Relaxed structures from a DFT study of interstitial H in amorphous In-Ga oxide (In:Ga = 1:1)

They can include metastable forms and reference structures, such as a clean host or a free molecule. Learned potentials proposed many of the starting structures, and made any amorphous part.

A periodic cell (Ga36HIn36O108, charge +1), relaxed in HSE06:
181
Lattice="13.2129 0 0 0 13.2129 0 0 0 13.2129" pbc="T T T"
O 11.782 11.295 0.015
Ga 13.066 5.275 0.146
O 2.768 7.89 0.12
In 8.14 8.371 0.142
O 5.801 0.19 0.183
O 1.946 10.925 0.158
O 8.907 12.033 0.236
O 11.342 1.032 0.525
In 4.667 2.075 0.5
O 12.747 3.554 0.537
Ga 12.582 12.847 0.527
O 2.772 0.884 0.649
O 6.316 3.56 0.578
O 10.075 7.541 0.787
Ga 2.82 6.244 0.915
In 13.181 9.989 0.982
O 6.703 7.212 1.135
In 9.935 5.504 1.275
In 3.152 9.585 1.252
O 1.135 5.758 1.46
Ga 2.356 12.473 1.534
O 3.476 3.48 1.639
Ga 6.718 0.181 1.76
O 8.278 1.319 1.771
O 4.455 6 1.813
O 8.764 9.58 1.837
Ga 8.925 11.39 1.944
O 0.475 12.142 1.889
O 0.168 1.449 2.171
O 3.767 11.451 2.156
In 2.041 2.27 2.433
In 12.065 3.035 2.425
In 7.319 3.223 2.414
O 8.259 5.066 2.353
Ga 10.201 8.568 2.376
O 1.336 9.223 2.392
O 5.594 1.434 2.549
Ga 5.538 7.419 2.543
O 11.46 5.033 2.555
O 4.508 8.874 2.617
O 11.706 9.563 2.56
O 7.343 12.041 2.803
O 10.224 12.255 2.97
Ga 4.158 4.36 3.154
O 2.477 0.354 3.345
Ga 1.071 5.389 3.306
O 0.635 3.626 3.587
O 9.849 7.256 3.565
In 9.287 0.8 3.682
O 5.896 4.169 3.679
In 4.754 10.633 3.75
In 0.353 0.198 3.785
O 10.804 2.192 3.769
O 2.849 5.498 3.846
In 8.105 6.164 4.085
In 4.416 0.925 4.212
O 3.416 2.787 4.242
O 0.06 6.605 4.168
O 6.284 7.105 4.189
In 0.627 8.635 4.213
In 11.264 10.787 4.241
O 8.288 2.711 4.279
In 11.31 6.07 4.525
O 6.473 9.816 4.546
O 9.359 10.401 4.838
O 12.797 11.963 4.942
In 7.487 11.546 5.068
O 5.255 12.438 5.05
Ga 10.125 3.238 5.2
O 9.502 5.046 5.156
O 2.379 7.683 5.224
O 11.996 8.95 5.214
O 8.433 0.084 5.426
O 0.141 1.42 5.513
In 6.745 3.454 5.484
O 11.873 4.201 5.536
Ga 0.281 3.246 5.575
Ga 6.449 8.355 5.638
O 3.92 10.318 5.593
Ga 2.788 5.954 5.759
O 1.189 9.993 5.83
O 5.185 2.11 6.026
O 1.822 4.233 6.024
O 8.263 7.877 6.003
Ga 3.564 3.204 6.078
Ga 2.75 9.137 6.232
O 4.395 4.929 6.252
O 7.161 5.324 6.371
Ga 9.065 9.512 6.391
Ga 0.812 11.667 6.381
O 10.314 1.904 6.527
Ga 4.255 11.857 6.664
O 2.449 12.586 6.669
O 11.139 6.73 6.763
O 7.626 10.491 6.949
Ga 11.89 8.445 6.977
O 7.563 2.322 7.059
O 5.418 7.741 7.075
Ga 8.927 0.688 7.171
In 8.998 6.28 7.172
In 12.11 1.011 7.286
Ga 5.648 5.89 7.295
O 13.102 3.128 7.617
O 2.529 6.174 7.614
O 10.486 9.559 7.568
Ga 6.007 1.297 7.667
O 2.92 2.49 7.681
In 11.771 4.788 7.683
O 13.072 12.369 7.734
O 4.553 0.186 7.827
O 10.276 12.704 7.764
O 9.754 4.515 7.897
O 2.898 8.798 8.001
O 4.94 10.811 8.037
Ga 2.777 0.663 8.058
O 7.32 13.171 8.131
In 1.725 4.215 8.238
O 0.007 8.559 8.207
Ga 1.537 7.501 8.383
O 0.217 5.694 8.649
Ga 4.63 9.094 8.62
In 8.191 3.446 8.676
Ga 10.359 11.125 8.661
In 6.879 11.148 8.82
O 6.14 5.144 8.954
O 8.299 7.006 9.022
O 9.104 1.637 9.137
O 6.22 2.25 9.363
O 12.167 1.014 9.46
O 1.885 0.43 9.605
O 6.256 9.144 9.609
O 8.845 10.637 9.636
O 3.035 4.495 9.915
In 0.102 12.492 9.856
In 4.956 3.7 10.149
H 12.055 3.822 10.144
O 11.599 10.986 10.069
Ga 10.54 1.205 10.152
O 11.633 4.69 10.187
In 7.563 0.667 10.285
Ga 7.465 5.889 10.319
O 1.384 7.493 10.257
In 8.381 8.679 10.329
Ga 13.059 6.152 10.407
In 12.933 9.211 10.394
O 1.085 10.733 10.38
O 8.626 4.344 10.532
O 11.763 7.453 10.539
O 3.802 9.141 10.452
O 6.502 12.206 10.698
O 9.707 13.119 11.157
O 10.841 2.553 11.425
In 3.118 7.285 11.352
Ga 5.559 9.1 11.447
In 2.815 10.772 11.434
O 3.726 12.621 11.442
O 1.25 2.702 11.529
Ga 10.276 4.362 11.512
O 6.315 4.692 11.498
In 2.405 0.963 11.626
Ga 2.386 4.107 11.623
O 8.104 6.936 11.696
O 5.175 7.278 11.707
O 3.939 2.646 11.779
O 0.818 5.373 11.795
O 9.905 9.086 11.852
In 10.171 11.154 11.861
O 7.867 1.804 12.008
O 7.253 9.569 11.995
O 0.305 0.177 12.136
Ga 5.369 12.121 12.139
In 12.655 2.098 12.319
Ga 7.597 3.571 12.333
Ga 11.171 7.762 12.348
O 3.397 5.381 12.562
O 12.766 8.667 12.627
O 4.723 10.408 12.58
O 11.364 5.774 12.702
In 9.375 0.843 13.129
O 9.221 4.137 13.061
In 5.651 5.815 13.15

A periodic cell (Ga36HIn36O108, charge -1), relaxed in r2SCAN:
181
Lattice="13.2129 0 0 0 13.2129 0 0 0 13.2129" pbc="T T T"
In 5.712 5.828 0.018
O 11.77 11.589 0.026
O 2.665 7.797 0.126
O 1.851 10.937 0.057
O 12.74 3.431 0.231
Ga 13.157 5.189 0.182
In 8.093 8.417 0.193
O 5.737 0.145 0.293
O 8.873 12.095 0.277
In 4.684 2.107 0.511
O 2.751 0.922 0.646
O 6.314 3.638 0.604
Ga 12.562 13.203 0.57
O 11.133 1.171 0.805
O 9.97 7.577 0.815
Ga 2.858 6.174 0.953
In 13.109 10.201 0.975
In 10.02 5.483 1.137
In 3.021 9.518 1.183
O 6.728 7.244 1.276
O 1.201 5.617 1.506
Ga 2.304 12.483 1.478
O 3.492 3.505 1.649
O 8.314 1.41 1.705
Ga 6.784 0.265 1.787
O 4.482 5.991 1.885
O 8.75 9.65 1.894
O 0.445 12.185 1.862
O 3.595 11.334 2.039
Ga 9.035 11.452 1.968
O 0.171 1.419 2.066
In 11.856 2.826 2.077
O 8.345 5.067 2.281
In 2.039 2.277 2.44
In 7.361 3.241 2.414
Ga 10.189 8.596 2.385
O 1.244 9.242 2.358
O 11.431 4.854 2.526
O 11.68 9.605 2.548
O 5.687 1.586 2.561
O 4.39 8.83 2.633
Ga 5.503 7.434 2.65
O 7.582 12.279 2.936
O 10.377 12.234 2.989
Ga 4.186 4.352 3.187
O 2.456 0.351 3.34
Ga 1.07 5.305 3.335
H 5.093 12.471 3.533
O 0.608 3.551 3.562
O 9.927 7.272 3.591
In 4.683 10.637 3.646
In 9.308 0.731 3.659
O 5.961 4.27 3.714
In 0.303 0.206 3.751
O 10.872 2.112 3.78
O 2.849 5.495 3.873
In 8.138 6.244 3.969
In 4.466 0.862 4.213
O 3.433 2.791 4.221
O 0.073 6.558 4.182
In 0.65 8.621 4.201
O 8.325 2.649 4.287
O 6.3 7.143 4.289
In 11.269 10.772 4.3
O 6.448 9.876 4.444
In 11.313 5.966 4.499
O 9.344 10.354 4.883
O 12.792 11.99 4.986
Ga 10.146 3.174 5.166
O 9.411 5.016 5.167
O 2.455 7.761 5.18
O 12.035 8.935 5.219
In 7.452 11.573 5.157
O 0.226 1.403 5.506
Ga 0.294 3.235 5.485
In 6.746 3.417 5.469
O 8.74 13.123 5.521
O 11.854 4.159 5.564
O 3.989 10.494 5.601
Ga 6.504 8.525 5.73
Ga 2.764 6.002 5.751
O 1.242 10.063 5.805
O 5.675 12.781 5.842
O 5.105 2.142 5.983
O 1.804 4.236 6.021
O 8.286 7.761 5.97
Ga 3.522 3.237 6.077
Ga 2.822 9.233 6.192
O 4.368 4.99 6.269
Ga 9.069 9.413 6.399
Ga 0.846 11.732 6.395
O 10.383 1.9 6.577
O 2.486 12.654 6.735
O 7.153 4.982 6.843
O 11.155 6.678 6.76
O 7.538 2.075 6.906
O 7.439 10.153 6.899
Ga 4.287 11.903 6.867
Ga 11.893 8.39 6.968
O 5.416 7.771 7.08
Ga 8.975 0.695 7.222
In 9.033 6.202 7.187
Ga 6.01 0.938 7.275
In 12.227 1.097 7.317
Ga 5.593 5.918 7.371
O 10.512 9.569 7.54
O 13.151 3.063 7.608
O 2.375 6.207 7.577
O 2.933 2.561 7.743
In 11.767 4.654 7.761
O 13.058 12.407 7.752
O 9.772 4.439 7.97
O 2.906 8.821 7.958
O 4.536 0.217 8.129
Ga 2.781 0.74 8.149
O 7.344 13.02 8.147
O 13.194 8.579 8.208
O 4.896 10.769 8.177
O 10.296 12.802 8.154
In 1.7 4.24 8.307
Ga 1.528 7.575 8.42
In 8.007 3.433 8.479
Ga 4.631 9.009 8.656
Ga 10.376 11.053 8.732
O 0.116 5.608 8.775
In 6.867 11.063 8.879
O 8.326 6.96 9.028
O 8.989 1.658 9.065
O 5.839 5.474 9.142
O 6.229 2.401 9.27
O 8.814 10.5 9.537
O 1.835 0.413 9.64
O 12.167 1.089 9.587
O 6.262 9.052 9.653
Ga 10.387 0.852 9.916
O 3.067 4.709 9.931
In 0.07 12.481 9.903
In 4.926 3.747 10.127
O 11.606 10.956 10.124
In 7.348 0.748 10.192
Ga 7.358 5.904 10.312
O 1.373 7.55 10.264
O 1.106 10.724 10.278
O 8.442 4.275 10.387
In 8.39 8.615 10.371
In 12.975 9.149 10.427
O 11.73 4.365 10.547
Ga 12.842 5.933 10.536
O 3.8 9.078 10.452
O 11.727 7.404 10.609
O 6.449 12.196 10.728
O 1.329 2.793 11.095
O 9.511 12.951 11.073
Ga 10.083 4.005 11.212
In 3.093 7.188 11.348
O 10.483 2.173 11.415
In 2.814 10.773 11.375
O 6.259 4.715 11.527
Ga 5.54 9.088 11.484
O 3.69 12.653 11.492
In 12.583 2.395 11.553
Ga 2.408 4.158 11.598
In 2.35 1.012 11.651
O 7.999 6.926 11.725
O 3.918 2.655 11.782
O 0.918 5.442 11.831
O 5.133 7.315 11.869
O 9.886 9.101 11.899
O 7.656 1.783 12.001
O 7.234 9.609 12.021
In 10.171 11.162 11.96
O 0.213 0.444 12.126
Ga 5.335 12.125 12.182
Ga 7.523 3.57 12.302
Ga 11.211 7.816 12.43
O 3.462 5.326 12.617
O 12.702 8.896 12.601
O 4.676 10.4 12.579
O 9.228 4.154 12.889
In 9.356 0.921 12.983
O 11.606 6.028 12.974

A periodic cell (Ga36HIn36O108, charge -1), relaxed in HSE06:
181
Lattice="13.2129 0 0 0 13.2129 0 0 0 13.2129" pbc="T T T"
O 11.785 11.595 0.04
O 1.866 10.91 0.092
O 12.711 3.439 0.249
Ga 13.164 5.182 0.181
O 2.656 7.792 0.183
In 8.09 8.424 0.186
O 5.742 0.176 0.277
O 8.897 12.084 0.281
In 4.674 2.116 0.507
O 6.312 3.623 0.611
Ga 12.568 13.21 0.571
O 2.754 0.916 0.656
O 11.131 1.171 0.801
O 9.945 7.574 0.808
Ga 2.872 6.138 0.942
In 13.095 10.211 0.993
In 10.019 5.484 1.13
O 6.727 7.248 1.252
In 2.966 9.494 1.269
O 1.219 5.59 1.501
Ga 2.312 12.48 1.484
O 3.48 3.505 1.647
O 8.305 1.406 1.716
Ga 6.772 0.273 1.783
O 4.499 5.982 1.863
O 8.734 9.644 1.893
O 0.454 12.199 1.856
Ga 9.01 11.447 1.974
O 0.163 1.424 2.086
In 11.842 2.816 2.08
O 3.559 11.309 2.09
O 8.347 5.058 2.276
In 2.031 2.277 2.431
In 7.354 3.241 2.42
Ga 10.171 8.592 2.375
O 1.193 9.248 2.401
O 11.393 4.828 2.53
O 11.64 9.625 2.536
O 5.673 1.587 2.551
Ga 5.516 7.428 2.633
O 4.407 8.827 2.644
O 7.548 12.265 2.918
O 10.338 12.231 3.008
Ga 4.188 4.341 3.184
O 2.457 0.369 3.341
Ga 1.09 5.306 3.333
H 5.088 12.479 3.528
O 0.621 3.557 3.555
O 9.938 7.264 3.582
In 9.292 0.733 3.657
O 5.955 4.253 3.722
In 4.705 10.635 3.654
In 0.324 0.202 3.751
O 10.84 2.114 3.767
O 2.866 5.498 3.869
In 8.163 6.231 3.955
In 4.463 0.874 4.187
O 3.432 2.792 4.211
O 0.068 6.551 4.16
In 0.649 8.606 4.243
O 8.311 2.657 4.291
O 6.346 7.143 4.255
In 11.268 10.771 4.29
In 11.316 5.947 4.47
O 6.451 9.873 4.462
O 9.36 10.366 4.905
O 12.83 11.954 4.944
Ga 10.137 3.169 5.159
O 9.415 5.017 5.163
O 2.455 7.751 5.188
O 12.042 8.945 5.228
In 7.464 11.56 5.161
O 0.195 1.401 5.488
Ga 0.293 3.229 5.466
In 6.746 3.416 5.476
O 11.851 4.156 5.541
O 8.708 13.138 5.509
O 3.975 10.491 5.588
Ga 6.525 8.504 5.723
Ga 2.764 5.991 5.755
O 5.673 12.758 5.823
O 5.111 2.129 5.947
O 1.243 10.033 5.852
O 1.801 4.235 5.998
O 8.304 7.764 5.982
Ga 3.524 3.23 6.062
Ga 2.836 9.22 6.196
O 4.358 4.984 6.297
Ga 9.074 9.417 6.413
Ga 0.847 11.718 6.384
O 10.377 1.891 6.571
O 2.484 12.631 6.741
O 11.161 6.676 6.752
O 7.527 2.076 6.915
O 7.157 4.968 6.855
O 7.453 10.166 6.899
Ga 4.285 11.898 6.852
Ga 11.896 8.389 6.974
O 5.441 7.756 7.064
Ga 8.973 0.682 7.22
Ga 6.018 0.904 7.219
In 9.039 6.203 7.189
In 12.224 1.113 7.313
Ga 5.605 5.914 7.383
O 10.519 9.564 7.544
O 13.137 3.072 7.577
O 2.316 6.195 7.562
O 2.886 2.532 7.682
In 11.773 4.676 7.708
O 13.056 12.424 7.721
O 9.787 4.445 7.958
O 2.939 8.786 7.955
O 4.539 0.23 8.096
Ga 2.782 0.731 8.137
O 7.342 13.025 8.135
O 13.194 8.557 8.222
O 4.91 10.78 8.163
O 10.28 12.784 8.153
In 1.688 4.227 8.273
Ga 1.539 7.577 8.433
In 8.032 3.423 8.474
Ga 4.628 9.043 8.684
Ga 10.373 11.043 8.742
O 0.094 5.561 8.797
In 6.874 11.077 8.871
O 8.346 6.972 9.025
O 8.992 1.643 9.069
O 5.844 5.492 9.159
O 6.254 2.443 9.307
O 8.803 10.481 9.515
O 1.834 0.425 9.633
O 12.165 1.067 9.57
O 6.252 9.076 9.662
Ga 10.39 0.828 9.915
O 3.062 4.617 9.878
In 0.081 12.476 9.859
O 11.62 10.945 10.111
In 7.329 0.785 10.173
In 4.945 3.766 10.153
Ga 7.385 5.902 10.296
O 1.4 7.564 10.27
O 1.104 10.738 10.318
O 8.454 4.284 10.363
In 8.384 8.624 10.374
In 12.989 9.15 10.436
Ga 12.818 5.904 10.545
O 3.79 9.126 10.47
O 11.726 4.353 10.625
O 11.757 7.404 10.633
O 6.448 12.239 10.704
O 9.558 12.924 11.089
O 1.317 2.79 11.164
Ga 10.066 3.973 11.214
O 10.489 2.153 11.411
In 3.079 7.273 11.402
In 2.813 10.8 11.416
O 6.283 4.724 11.546
Ga 5.546 9.129 11.495
O 3.674 12.678 11.497
In 12.573 2.393 11.588
Ga 2.404 4.174 11.564
In 2.339 1.025 11.655
O 7.973 6.949 11.706
O 3.925 2.665 11.79
O 0.911 5.44 11.827
O 5.106 7.371 11.901
O 9.898 9.105 11.892
O 7.696 1.787 11.99
O 7.25 9.615 12.019
In 10.207 11.153 11.978
O 0.214 0.46 12.141
Ga 5.336 12.17 12.157
Ga 7.519 3.56 12.333
Ga 11.224 7.827 12.438
O 3.459 5.356 12.57
O 12.697 8.926 12.609
O 4.703 10.456 12.559
O 9.22 4.17 12.881
In 9.363 0.893 12.98
O 11.631 6.066 13.032
In 5.719 5.862 13.204

A periodic cell (Ga36HIn36O108, charge -1), relaxed in r2SCAN:
181
Lattice="13.2129 0 0 0 13.2129 0 0 0 13.2129" pbc="T T T"
O 12.323 3.568 0.09
Ga 13.143 5.184 0.134
O 5.845 0.162 0.189
O 2.723 7.848 0.163
In 8.103 8.45 0.174
O 1.961 10.996 0.156
O 8.925 12.099 0.232
Ga 12.622 0.068 0.507
In 4.754 2.087 0.503
O 6.362 3.63 0.575
O 2.897 0.835 0.704
O 9.975 7.64 0.798
O 11.111 1.103 0.909
Ga 2.869 6.213 0.982
In 13.158 10.247 0.982
In 10.042 5.566 1.18
O 6.653 7.318 1.185
In 3.134 9.587 1.228
O 1.224 5.543 1.462
Ga 2.374 12.484 1.601
O 8.281 1.39 1.736
O 3.577 3.493 1.651
Ga 6.764 0.223 1.761
O 0.185 1.48 1.917
O 4.491 5.997 1.904
O 8.736 9.658 1.893
Ga 8.998 11.456 1.93
O 0.476 12.236 1.874
In 11.821 2.858 2.01
O 3.777 11.444 2.192
In 2.043 2.308 2.278
O 8.316 5.162 2.287
In 7.417 3.296 2.381
Ga 10.18 8.616 2.389
O 1.305 9.327 2.376
O 11.423 4.865 2.541
O 11.685 9.629 2.526
O 5.605 1.437 2.562
Ga 5.514 7.449 2.633
O 4.356 8.815 2.709
O 7.446 12.138 2.835
O 10.285 12.24 3.012
Ga 4.186 4.365 3.205
O 2.422 0.409 3.337
Ga 1.074 5.285 3.314
O 0.64 3.522 3.534
In 9.321 0.792 3.645
O 9.893 7.288 3.581
In 0.24 0.299 3.69
O 5.965 4.203 3.668
O 10.926 2.114 3.754
In 4.669 10.589 3.811
O 2.84 5.496 3.893
O 0.047 6.585 4.04
In 8.113 6.212 4.074
In 4.37 0.922 4.198
O 8.366 2.711 4.246
In 0.636 8.622 4.169
O 3.449 2.822 4.262
O 6.279 7.143 4.271
In 11.28 10.785 4.276
O 6.485 9.811 4.411
In 11.322 6.005 4.468
O 9.367 10.423 4.914
O 12.775 12.036 4.936
In 7.476 11.538 5.012
Ga 10.193 3.216 5.125
O 9.504 5.029 5.136
O 5.2 12.414 5.075
O 12.026 8.942 5.201
O 2.253 7.644 5.332
O 8.463 0.053 5.426
In 6.768 3.419 5.443
O 0.204 1.392 5.476
Ga 0.295 3.225 5.488
O 11.89 4.196 5.524
Ga 6.479 8.493 5.723
O 3.999 10.199 5.713
Ga 2.729 5.908 5.829
O 1.229 10.085 5.751
O 5.18 2.086 6.028
O 8.293 7.84 5.98
Ga 3.55 3.208 6.112
O 1.805 4.191 6.065
O 4.398 4.934 6.253
Ga 2.679 9.123 6.3
Ga 0.806 11.743 6.348
O 7.192 5.276 6.375
Ga 9.055 9.48 6.426
O 10.332 1.895 6.489
Ga 4.236 11.828 6.714
O 2.461 12.603 6.707
O 11.157 6.699 6.752
O 7.415 10.249 6.856
O 7.577 2.266 6.994
Ga 11.896 8.409 6.96
O 5.431 7.739 7.109
Ga 8.933 0.706 7.158
In 9.035 6.248 7.156
In 12.146 1.049 7.258
Ga 5.677 5.885 7.264
O 13.071 3.049 7.529
Ga 6.009 1.254 7.618
O 10.514 9.569 7.55
In 11.768 4.698 7.729
O 2.483 6.063 7.7
O 2.98 2.504 7.752
O 13.099 12.421 7.754
O 4.563 0.153 7.877
O 10.293 12.758 7.87
O 9.755 4.489 7.951
O 2.857 8.712 8.046
Ga 2.802 0.676 8.122
O 4.846 10.792 8.135
O 7.305 13.094 8.065
O 0.024 8.569 8.169
In 1.639 4.098 8.426
Ga 1.468 7.393 8.436
In 8.096 3.458 8.62
Ga 4.593 9.031 8.645
O 0.126 5.701 8.712
Ga 10.374 11.119 8.678
In 6.828 11.094 8.794
O 6.215 5.092 8.908
O 8.337 6.991 9.024
O 9.046 1.631 9.072
O 6.228 2.222 9.298
O 12.174 1.106 9.489
O 8.794 10.562 9.468
O 6.238 9.089 9.616
O 1.886 0.546 9.677
In 0.11 12.557 9.915
Ga 10.466 1.038 10.037
H 0.825 3.184 9.971
O 3.125 4.585 10.023
In 4.998 3.689 10.133
O 11.608 11.02 10.075
In 7.517 0.633 10.261
Ga 7.506 5.888 10.327
O 1.344 7.533 10.295
In 8.392 8.681 10.346
O 1.114 10.786 10.318
In 12.99 9.206 10.366
O 8.586 4.268 10.508
O 11.741 4.48 10.49
Ga 12.888 6.02 10.508
O 3.787 9.125 10.481
O 11.748 7.482 10.586
O 6.458 12.161 10.678
O 9.559 13.001 11.039
In 12.857 2.574 11.395
Ga 10.249 4.052 11.412
In 3.079 7.228 11.372
In 2.816 10.78 11.421
O 3.737 12.629 11.442
O 10.668 2.219 11.488
O 6.322 4.747 11.484
Ga 5.54 9.092 11.457
In 2.442 0.998 11.75
O 4.108 2.571 11.741
Ga 2.497 4.137 11.717
O 8.07 6.967 11.715
O 5.156 7.293 11.743
O 0.931 5.407 11.797
O 9.9 9.165 11.872
In 10.269 11.206 11.935
O 0.221 0.472 12.007
O 7.774 1.814 11.983
O 7.23 9.622 11.987
Ga 5.369 12.102 12.158
Ga 7.596 3.601 12.295
O 1.54 2.787 12.404
Ga 11.239 7.894 12.409
O 12.729 8.987 12.574
O 4.702 10.39 12.628
O 3.521 5.383 12.65
In 9.403 0.939 13.025
O 9.266 4.154 13.002
O 11.631 6.138 12.977
In 5.692 5.847 13.191
O 11.86 11.646 13.205

A periodic cell (Ga36HIn36O108, charge -1), relaxed in HSE06:
181
Lattice="13.2129 0 0 0 13.2129 0 0 0 13.2129" pbc="T T T"
O 11.866 11.645 0.033
Ga 13.106 5.289 0.211
O 2.716 7.845 0.205
In 8.215 8.633 0.222
O 2.008 10.921 0.187
O 5.898 0.106 0.258
O 8.969 12.042 0.279
O 12.851 3.489 0.364
Ga 12.634 0.046 0.587
In 4.787 2.002 0.559
O 2.881 0.803 0.659
O 6.43 3.357 0.684
O 11.169 1.232 0.821
Ga 3.011 6.133 0.832
O 10.049 7.647 0.817
In 13.207 10.272 1.013
In 9.963 5.552 1.054
In 1.69 2.576 1.275
O 6.875 7.467 1.346
In 3.115 9.52 1.325
O 1.325 5.568 1.396
O 3.51 3.465 1.601
O 4.671 6.02 1.624
Ga 2.459 12.461 1.652
Ga 6.759 0.152 1.856
O 8.304 1.285 1.858
O 8.86 9.685 1.938
O 0.541 12.242 1.859
O 0.184 1.446 2.028
Ga 9.032 11.487 2.007
O 3.892 11.356 2.12
In 11.854 2.895 2.168
O 8.27 5.083 2.164
O 11.36 4.93 2.416
Ga 10.294 8.638 2.406
O 1.311 9.347 2.44
In 7.374 3.209 2.491
O 5.589 1.363 2.624
Ga 5.516 7.395 2.617
O 11.761 9.672 2.579
O 4.37 8.748 2.785
O 7.407 12.005 2.865
O 10.304 12.3 3.062
Ga 4.069 4.114 3.251
Ga 1.139 5.339 3.263
O 2.556 0.073 3.425
O 0.504 3.647 3.46
O 9.956 7.319 3.581
O 5.862 4.116 3.696
In 0.535 0.333 3.757
In 9.353 0.83 3.76
O 10.813 2.263 3.808
O 2.916 5.482 3.817
In 8.193 6.267 3.839
In 4.707 10.576 3.814
O 0.033 6.606 3.953
In 4.32 0.866 4.207
O 6.323 6.999 4.241
In 0.601 8.63 4.198
O 3.364 2.723 4.324
O 8.297 2.751 4.342
In 11.319 10.844 4.311
In 11.329 5.972 4.424
O 6.46 9.734 4.534
O 9.405 10.356 4.859
O 12.87 12.06 4.893
In 7.498 11.479 5.04
O 9.392 5.122 5.091
O 5.246 12.39 5.091
O 12.01 8.948 5.234
Ga 10.101 3.285 5.269
O 2.257 7.619 5.307
Ga 0.241 3.307 5.359
O 8.486 13.201 5.431
O 0.182 1.485 5.462
In 6.685 3.447 5.509
O 11.82 4.238 5.541
Ga 6.452 8.3 5.669
O 3.912 10.236 5.665
Ga 2.753 5.906 5.799
O 1.175 10.011 5.832
O 1.742 4.264 5.986
O 8.258 7.827 6.034
O 5.149 2.086 6.066
Ga 3.525 3.167 6.104
O 4.375 4.898 6.277
Ga 2.68 9.095 6.287
Ga 0.822 11.708 6.337
Ga 9.076 9.471 6.408
O 10.333 1.825 6.479
Ga 4.262 11.819 6.691
O 2.47 12.559 6.702
O 11.127 6.698 6.819
O 7.574 2.135 6.928
O 7.104 4.994 6.909
O 7.602 10.425 6.926
Ga 11.896 8.396 6.992
O 5.418 7.683 7.088
Ga 8.931 0.633 7.167
In 8.998 6.226 7.16
In 12.17 1.097 7.254
Ga 5.514 5.847 7.464
Ga 5.989 1.247 7.622
O 2.787 2.427 7.608
O 13.024 3.117 7.582
O 9.733 4.353 7.633
O 10.509 9.544 7.567
O 2.52 6.067 7.69
O 13.131 12.464 7.712
In 11.723 4.748 7.828
O 4.542 0.15 7.884
O 10.267 12.689 7.856
O 2.904 8.693 8.03
Ga 2.772 0.643 8.078
O 4.95 10.784 8.062
O 7.295 13.12 8.139
In 1.596 4.117 8.244
O 0.037 8.542 8.193
In 8.094 3.42 8.447
Ga 1.497 7.384 8.461
Ga 4.619 9.073 8.632
O 0.188 5.726 8.73
Ga 10.368 11.084 8.692
In 6.9 11.121 8.823
O 9.066 1.641 9.098
O 8.333 6.957 9.078
O 6.213 2.342 9.23
O 5.747 5.424 9.254
O 12.161 1.016 9.47
O 6.266 9.111 9.609
O 8.838 10.547 9.579
O 1.888 0.553 9.666
O 2.942 4.144 9.886
In 0.12 12.54 9.851
Ga 10.486 1.098 10.085
O 11.32 4.859 10.071
O 11.637 11 10.074
In 7.484 0.734 10.239
H 0.406 3.281 10.231
In 4.946 3.675 10.302
O 8.394 4.284 10.292
Ga 7.339 5.882 10.305
O 1.396 7.595 10.31
Ga 12.696 6.058 10.429
In 8.393 8.649 10.359
In 13.051 9.233 10.383
O 1.135 10.828 10.375
O 3.82 9.222 10.451
O 11.741 7.612 10.598
O 6.545 12.213 10.7
Ga 10.061 4.136 11.124
O 9.687 13.064 11.152
O 10.758 2.429 11.399
In 3.101 7.421 11.408
Ga 5.583 9.189 11.437
O 3.809 12.589 11.391
Ga 2.162 4.349 11.501
In 2.844 10.803 11.483
In 2.631 1.014 11.618
In 12.867 2.444 11.595
O 4.416 2.243 11.719
O 6.293 4.69 11.666
O 0.66 5.412 11.727
O 7.857 6.909 11.797
O 5.131 7.447 11.832
O 9.891 9.155 11.922
In 10.315 11.209 11.924
O 7.901 1.802 11.975
O 7.292 9.631 11.966
O 0.293 0.518 12.133
Ga 5.436 12.126 12.161
O 3.354 5.454 12.345
O 1.81 2.809 12.381
Ga 7.538 3.52 12.417
Ga 11.269 7.918 12.435
O 12.756 8.979 12.636
O 4.777 10.432 12.605
O 9.223 4.262 12.795
O 11.567 6.059 12.873
In 9.393 0.859 13.115
In 6.065 6.171 13.12
